Relaxed structures from a DFT study of the reaction GeH4(g) + Cl* → H* + GeH3Cl(g) (exchange with a surface group; the two bonds swap partners) at a surface Si atom on Cl-covered Si(001)-2×1, with one Ge atom just under the site

They can include metastable forms and reference structures, such as a clean host or a free molecule. Learned potentials proposed many of the starting structures, and made any amorphous part.

A slab (Cl16GeH32Si111), relaxed in r2SCAN+rVV10 with the first 64 atoms held:
160
Lattice="15.3748 0 0 0 15.3748 0 0 0 27.5" pbc="T T F"
H 1.922 0.789 6
H 5.766 0.789 6
H 9.609 0.789 6
H 13.453 0.789 6
H 1.922 3.055 6
H 5.766 3.055 6
H 9.609 3.055 6
H 13.453 3.055 6
H 1.922 4.633 6
H 5.766 4.633 6
H 9.609 4.633 6
H 13.453 4.633 6
H 1.922 6.899 6
H 5.766 6.899 6
H 9.609 6.899 6
H 13.453 6.899 6
H 1.922 8.476 6
H 5.766 8.476 6
H 9.609 8.476 6
H 13.453 8.476 6
H 1.922 10.742 6
H 5.766 10.742 6
H 9.609 10.742 6
H 13.453 10.742 6
H 1.922 12.32 6
H 5.766 12.32 6
H 9.609 12.32 6
H 13.453 12.32 6
H 1.922 14.586 6
H 5.766 14.586 6
H 9.609 14.586 6
H 13.453 14.586 6
Si 1.922 1.922 6.968
Si 5.766 1.922 6.968
Si 9.609 1.922 6.968
Si 13.453 1.922 6.968
Si 1.922 5.766 6.968
Si 5.766 5.766 6.968
Si 9.609 5.766 6.968
Si 13.453 5.766 6.968
Si 1.922 9.609 6.968
Si 5.766 9.609 6.968
Si 9.609 9.609 6.968
Si 13.453 9.609 6.968
Si 1.922 13.453 6.968
Si 5.766 13.453 6.968
Si 9.609 13.453 6.968
Si 13.453 13.453 6.968
Si 0 1.922 8.327
Si 3.844 1.922 8.327
Si 7.687 1.922 8.327
Si 11.531 1.922 8.327
Si 0 5.766 8.327
Si 3.844 5.766 8.327
Si 7.687 5.766 8.327
Si 11.531 5.766 8.327
Si 0 9.609 8.327
Si 3.844 9.609 8.327
Si 7.687 9.609 8.327
Si 11.531 9.609 8.327
Si 0 13.453 8.327
Si 3.844 13.453 8.327
Si 7.687 13.453 8.327
Si 11.531 13.453 8.327
Si 3.875 0 9.685
Si 7.658 0 9.685
Si 11.562 0 9.684
Si 15.345 0 9.684
Si 3.872 3.843 9.683
Si 7.657 3.844 9.685
Si 11.561 3.843 9.684
Si 15.343 3.844 9.684
Si 3.872 7.688 9.683
Si 7.657 7.687 9.685
Si 11.562 7.688 9.684
Si 15.343 7.688 9.684
Si 3.875 11.531 9.685
Si 7.658 11.531 9.685
Si 11.562 11.531 9.684
Si 15.345 11.531 9.684
Si 1.923 0 10.964
Si 9.61 0.002 10.965
Si 1.92 3.844 10.963
Si 9.61 3.843 10.965
Si 1.92 7.688 10.963
Si 9.61 7.688 10.965
Si 1.923 11.532 10.964
Si 9.61 11.529 10.965
Si 5.767 0.001 11.12
Si 13.454 0 11.118
Si 5.763 3.841 11.116
Si 13.452 3.844 11.12
Si 5.762 7.69 11.117
Si 13.452 7.687 11.12
Si 5.767 11.53 11.12
Si 13.454 11.532 11.118
Si 1.922 1.922 12.286
Si 9.611 1.923 12.291
Si 1.913 5.766 12.285
Si 9.621 5.766 12.283
Si 1.922 9.609 12.286
Si 9.61 9.608 12.29
Si 1.923 13.453 12.287
Si 9.611 13.453 12.285
Si 5.767 1.923 12.519
Si 13.455 1.92 12.515
Si 5.739 5.766 12.502
Si 13.451 5.765 12.519
Si 5.767 9.608 12.519
Si 13.455 9.61 12.515
Si 5.766 13.453 12.516
Si 13.455 13.453 12.515
Si 0.093 1.921 13.768
Si 3.75 1.922 13.767
Si 7.782 1.914 13.773
Si 11.443 1.92 13.768
Si 0.089 5.765 13.771
Si 3.739 5.765 13.764
Ge 7.763 5.766 13.798
Si 11.438 5.766 13.77
Si 0.093 9.609 13.768
Si 3.751 9.61 13.767
Si 7.782 9.616 13.773
Si 11.443 9.611 13.768
Si 0.094 13.453 13.767
Si 3.752 13.453 13.768
Si 7.782 13.453 13.765
Si 11.44 13.453 13.766
Si 0.713 -0.001 14.981
Si 3.132 0 14.982
Si 0.711 3.843 14.982
Si 3.13 3.843 14.98
Si 8.415 3.811 15.011
Si 10.831 3.839 14.987
Si 0.712 7.688 14.982
Si 3.13 7.688 14.98
Si 8.415 7.719 15.011
Si 10.831 7.692 14.987
Si 0.712 11.531 14.981
Si 3.132 11.531 14.982
Si 8.402 11.538 14.981
Si 10.821 11.533 14.981
Si 8.402 15.368 14.981
Si 10.821 15.373 14.981
Cl 0.009 -0.001 16.916
Cl 3.836 0.003 16.916
Cl 11.524 -0.001 16.916
Cl 0.012 3.841 16.919
Cl 3.842 3.847 16.912
Cl 11.552 3.844 16.915
Cl 0.013 7.689 16.919
Cl 3.842 7.685 16.911
Cl 11.553 7.688 16.915
Cl 0.008 11.531 16.916
Cl 3.834 11.531 16.917
Cl 7.698 11.539 16.915
Cl 11.524 11.533 16.916
Cl 7.698 15.365 16.916
Cl 7.729 3.808 16.95
Cl 7.729 7.722 16.951

A slab (Cl16Ge2H36Si111), relaxed in r2SCAN+rVV10 with the first 64 atoms held:
165
Lattice="15.3748 0 0 0 15.3748 0 0 0 27.5" pbc="T T F"
H 1.922 0.789 6
H 5.766 0.789 6
H 9.609 0.789 6
H 13.453 0.789 6
H 1.922 3.055 6
H 5.766 3.055 6
H 9.609 3.055 6
H 13.453 3.055 6
H 1.922 4.633 6
H 5.766 4.633 6
H 9.609 4.633 6
H 13.453 4.633 6
H 1.922 6.899 6
H 5.766 6.899 6
H 9.609 6.899 6
H 13.453 6.899 6
H 1.922 8.476 6
H 5.766 8.476 6
H 9.609 8.476 6
H 13.453 8.476 6
H 1.922 10.742 6
H 5.766 10.742 6
H 9.609 10.742 6
H 13.453 10.742 6
H 1.922 12.32 6
H 5.766 12.32 6
H 9.609 12.32 6
H 13.453 12.32 6
H 1.922 14.586 6
H 5.766 14.586 6
H 9.609 14.586 6
H 13.453 14.586 6
Si 1.922 1.922 6.968
Si 5.766 1.922 6.968
Si 9.609 1.922 6.968
Si 13.453 1.922 6.968
Si 1.922 5.766 6.968
Si 5.766 5.766 6.968
Si 9.609 5.766 6.968
Si 13.453 5.766 6.968
Si 1.922 9.609 6.968
Si 5.766 9.609 6.968
Si 9.609 9.609 6.968
Si 13.453 9.609 6.968
Si 1.922 13.453 6.968
Si 5.766 13.453 6.968
Si 9.609 13.453 6.968
Si 13.453 13.453 6.968
Si 0 1.922 8.327
Si 3.844 1.922 8.327
Si 7.687 1.922 8.327
Si 11.531 1.922 8.327
Si 0 5.766 8.327
Si 3.844 5.766 8.327
Si 7.687 5.766 8.327
Si 11.531 5.766 8.327
Si 0 9.609 8.327
Si 3.844 9.609 8.327
Si 7.687 9.609 8.327
Si 11.531 9.609 8.327
Si 0 13.453 8.327
Si 3.844 13.453 8.327
Si 7.687 13.453 8.327
Si 11.531 13.453 8.327
Si 3.875 0 9.685
Si 7.658 0 9.685
Si 11.562 0 9.684
Si 15.345 0 9.684
Si 3.872 3.843 9.683
Si 7.657 3.844 9.685
Si 11.562 3.843 9.684
Si 15.343 3.844 9.684
Si 3.872 7.688 9.683
Si 7.657 7.687 9.685
Si 11.562 7.688 9.684
Si 15.343 7.688 9.684
Si 3.875 11.531 9.685
Si 7.658 11.531 9.685
Si 11.562 11.531 9.684
Si 15.345 11.531 9.684
Si 1.923 0 10.964
Si 9.61 0.001 10.965
Si 1.92 3.844 10.964
Si 9.61 3.844 10.965
Si 1.92 7.688 10.964
Si 9.611 7.688 10.965
Si 1.923 11.532 10.964
Si 9.61 11.53 10.965
Si 5.767 0.001 11.12
Si 13.454 0 11.118
Si 5.763 3.841 11.116
Si 13.452 3.844 11.12
Si 5.762 7.69 11.116
Si 13.452 7.687 11.12
Si 5.767 11.53 11.12
Si 13.454 11.532 11.118
Si 1.922 1.922 12.286
Si 9.611 1.923 12.29
Si 1.913 5.766 12.285
Si 9.621 5.766 12.282
Si 1.922 9.609 12.287
Si 9.61 9.609 12.289
Si 1.923 13.453 12.287
Si 9.611 13.453 12.286
Si 5.766 1.923 12.519
Si 13.455 1.921 12.515
Si 5.739 5.766 12.502
Si 13.451 5.765 12.52
Si 5.767 9.609 12.519
Si 13.455 9.611 12.515
Si 5.766 13.453 12.516
Si 13.455 13.453 12.515
Si 0.093 1.921 13.768
Si 3.75 1.922 13.768
Si 7.782 1.914 13.772
Si 11.442 1.92 13.768
Si 0.09 5.765 13.771
Si 3.739 5.765 13.764
Ge 7.763 5.767 13.797
Si 11.438 5.765 13.771
Si 0.093 9.609 13.768
Si 3.751 9.61 13.768
Si 7.782 9.617 13.773
Si 11.443 9.612 13.767
Si 0.094 13.453 13.768
Si 3.752 13.453 13.769
Si 7.782 13.453 13.765
Si 11.441 13.453 13.767
Si 0.713 0 14.981
Si 3.132 0 14.982
Si 10.821 -0.001 14.981
Si 0.711 3.843 14.983
Si 3.13 3.843 14.981
Si 8.413 3.812 15.008
Si 10.83 3.838 14.988
Si 0.712 7.688 14.983
Si 3.131 7.688 14.98
Si 8.416 7.72 15.011
Si 10.832 7.693 14.986
Si 0.712 11.531 14.981
Si 3.132 11.531 14.982
Si 8.402 11.538 14.981
Si 10.821 11.533 14.981
Si 8.402 15.369 14.981
Cl 0.008 0 16.916
Cl 3.836 0.003 16.916
Cl 11.524 -0.001 16.916
Cl 0.011 3.841 16.919
Cl 3.843 3.848 16.912
Cl 7.718 3.804 16.946
Cl 11.547 3.839 16.917
Cl 0.014 7.689 16.92
Cl 3.845 7.684 16.911
Cl 7.729 7.72 16.95
Cl 11.557 7.692 16.913
Cl 0.008 11.531 16.916
Cl 3.834 11.53 16.917
Cl 7.697 11.538 16.915
Cl 11.524 11.532 16.916
Cl 7.698 15.368 16.916
H 9.9 5.821 18.975
H 7.565 5.967 19.804
Ge 8.952 5.413 20.09
H 8.882 3.896 20.168
H 9.451 5.965 21.417

A slab (Cl15GeH33Si111), relaxed in r2SCAN+rVV10 with the first 64 atoms held:
160
Lattice="15.3748 0 0 0 15.3748 0 0 0 27.5" pbc="T T F"
H 1.922 0.789 6
H 5.766 0.789 6
H 9.609 0.789 6
H 13.453 0.789 6
H 1.922 3.055 6
H 5.766 3.055 6
H 9.609 3.055 6
H 13.453 3.055 6
H 1.922 4.633 6
H 5.766 4.633 6
H 9.609 4.633 6
H 13.453 4.633 6
H 1.922 6.899 6
H 5.766 6.899 6
H 9.609 6.899 6
H 13.453 6.899 6
H 1.922 8.476 6
H 5.766 8.476 6
H 9.609 8.476 6
H 13.453 8.476 6
H 1.922 10.742 6
H 5.766 10.742 6
H 9.609 10.742 6
H 13.453 10.742 6
H 1.922 12.32 6
H 5.766 12.32 6
H 9.609 12.32 6
H 13.453 12.32 6
H 1.922 14.586 6
H 5.766 14.586 6
H 9.609 14.586 6
H 13.453 14.586 6
Si 1.922 1.922 6.968
Si 5.766 1.922 6.968
Si 9.609 1.922 6.968
Si 13.453 1.922 6.968
Si 1.922 5.766 6.968
Si 5.766 5.766 6.968
Si 9.609 5.766 6.968
Si 13.453 5.766 6.968
Si 1.922 9.609 6.968
Si 5.766 9.609 6.968
Si 9.609 9.609 6.968
Si 13.453 9.609 6.968
Si 1.922 13.453 6.968
Si 5.766 13.453 6.968
Si 9.609 13.453 6.968
Si 13.453 13.453 6.968
Si 0 1.922 8.327
Si 3.844 1.922 8.327
Si 7.687 1.922 8.327
Si 11.531 1.922 8.327
Si 0 5.766 8.327
Si 3.844 5.766 8.327
Si 7.687 5.766 8.327
Si 11.531 5.766 8.327
Si 0 9.609 8.327
Si 3.844 9.609 8.327
Si 7.687 9.609 8.327
Si 11.531 9.609 8.327
Si 0 13.453 8.327
Si 3.844 13.453 8.327
Si 7.687 13.453 8.327
Si 11.531 13.453 8.327
Si 3.875 0 9.685
Si 7.657 0 9.685
Si 11.56 0 9.685
Si 15.345 0 9.683
Si 3.873 3.843 9.683
Si 7.658 3.843 9.685
Si 11.562 3.842 9.684
Si 15.342 3.844 9.684
Si 3.872 7.688 9.682
Si 7.657 7.687 9.684
Si 11.563 7.688 9.683
Si 15.342 7.688 9.684
Si 3.877 11.53 9.685
Si 7.658 11.532 9.684
Si 11.563 11.532 9.684
Si 15.344 11.531 9.684
Si 1.922 0 10.964
Si 9.608 0.001 10.969
Si 1.92 3.843 10.963
Si 9.611 3.842 10.964
Si 1.919 7.687 10.962
Si 9.612 7.687 10.963
Si 1.922 11.531 10.963
Si 9.611 11.532 10.963
Si 5.767 0.001 11.121
Si 13.453 0 11.117
Si 5.765 3.842 11.118
Si 13.451 3.846 11.122
Si 5.763 7.69 11.115
Si 13.452 7.687 11.12
Si 5.769 11.53 11.121
Si 13.454 11.531 11.119
Si 1.922 1.922 12.286
Si 9.607 1.924 12.293
Si 1.911 5.766 12.284
Si 9.619 5.764 12.278
Si 1.92 9.609 12.284
Si 9.611 9.61 12.283
Si 1.922 13.453 12.286
Si 9.608 13.451 12.289
Si 5.767 1.923 12.52
Si 13.454 1.921 12.514
Si 5.744 5.767 12.503
Si 13.449 5.768 12.523
Si 5.773 9.607 12.519
Si 13.454 9.608 12.518
Si 5.767 13.452 12.517
Si 13.454 13.453 12.515
Si 0.092 1.921 13.767
Si 3.75 1.922 13.768
Si 7.779 1.914 13.78
Si 11.442 1.921 13.768
Si 0.09 5.767 13.773
Si 3.74 5.764 13.759
Ge 7.769 5.775 13.798
Si 11.432 5.77 13.771
Si 0.094 9.608 13.77
Si 3.753 9.611 13.76
Si 7.791 9.604 13.769
Si 11.437 9.609 13.767
Si 7.779 13.449 13.773
Si 0.093 13.453 13.767
Si 3.751 13.453 13.767
Si 11.44 13.453 13.766
Si 0.712 0 14.98
Si 3.131 0 14.981
Si 10.823 -0.001 14.981
Si 0.711 3.842 14.982
Si 3.13 3.844 14.978
Si 8.414 3.819 15.007
Si 10.83 3.84 14.985
Si 0.719 7.688 14.987
Si 3.14 7.689 14.971
Si 8.406 7.721 15.035
Si 10.814 7.694 14.992
Si 0.714 11.531 14.981
Si 3.133 11.53 14.978
Si 8.402 11.525 14.976
Si 10.821 11.532 14.979
Si 8.403 15.366 14.985
H 7.9 7.725 16.434
Cl 0.009 0 16.916
Cl 3.835 0 16.916
Cl 11.527 0.002 16.916
Cl 0.016 3.838 16.92
Cl 11.552 3.845 16.914
Cl 3.839 3.851 16.911
Cl 0.033 7.689 16.928
Cl 3.884 7.688 16.894
Cl 11.58 7.691 16.908
Cl 0.013 11.533 16.917
Cl 3.839 11.523 16.912
Cl 7.702 11.471 16.916
Cl 11.524 11.532 16.915
Cl 7.703 15.362 16.922
Cl 7.732 3.851 16.951
